Relaxed crystal structures

MgO (Pm-3m), relaxed in r2SCAN+rVV10:
{"group": "Pm-3m", "cell": {"a": 2.618}, "sites": [["Mg", "1a", 0, 0, 0], ["O", "1b", 0.5, 0.5, 0.5]]}
